Relaxed crystal structures

InTa7O19 (P-6c2), relaxed in r2SCAN:
{"group": "P-6c2", "cell": {"a": 6.19, "c": 20.011}, "sites": [["In", "2a", 0, 0, 0], ["Ta", "2c", "1/3", "2/3", 0], ["Ta", "12l", 0.0268, 0.3324, 0.1558], ["O", "4g", 0, 0, 0.1369], ["O", "4h", "1/3", "2/3", 0.1622], ["O", "6k", 0.0493, 0.301, 0.25], ["O", "12l", 0.0987, 0.3678, 0.0553], ["O", "12l", 0.4213, 0.0876, 0.6529]]}

CuInW2O8 (C2/c), relaxed in r2SCAN:
{"group": "C2/c", "cell": {"a": 9.583, "b": 11.667, "c": 4.97, "beta": 91.46}, "sites": [["Cu", "4e", 0, 0.1554, 0.25], ["In", "4e", 0, 0.6619, 0.25], ["W", "8f", 0.2412, 0.0883, 0.7474], ["O", "8f", 0.1187, 0.1877, 0.5963], ["O", "8f", 0.1292, 0.3178, 0.1024], ["O", "8f", 0.1454, 0.4474, 0.5618], ["O", "8f", 0.1419, 0.0502, 0.0563]]}

In6MoO12 (R-3), relaxed in r2SCAN:
{"group": "R-3", "cell": {"a": 9.508, "c": 8.951}, "sites": [["In", "18f", 0.0336, 0.2497, 0.6445], ["Mo", "3a", 0, 0, 0], ["O", "18f", 0.0172, 0.1768, 0.8814], ["O", "18f", 0.0195, 0.2187, 0.3946]]}

CuInMo2O8 (C2/c), relaxed in r2SCAN:
{"group": "C2/c", "cell": {"a": 9.553, "b": 11.612, "c": 4.94, "beta": 91.05}, "sites": [["Cu", "4e", 0, 0.1559, 0.25], ["In", "4e", 0, 0.6571, 0.25], ["Mo", "8f", 0.2398, 0.0915, 0.7515], ["O", "8f", 0.1175, 0.1883, 0.5928], ["O", "8f", 0.1298, 0.3152, 0.1019], ["O", "8f", 0.1456, 0.4489, 0.5556], ["O", "8f", 0.1398, 0.0519, 0.0568]]}
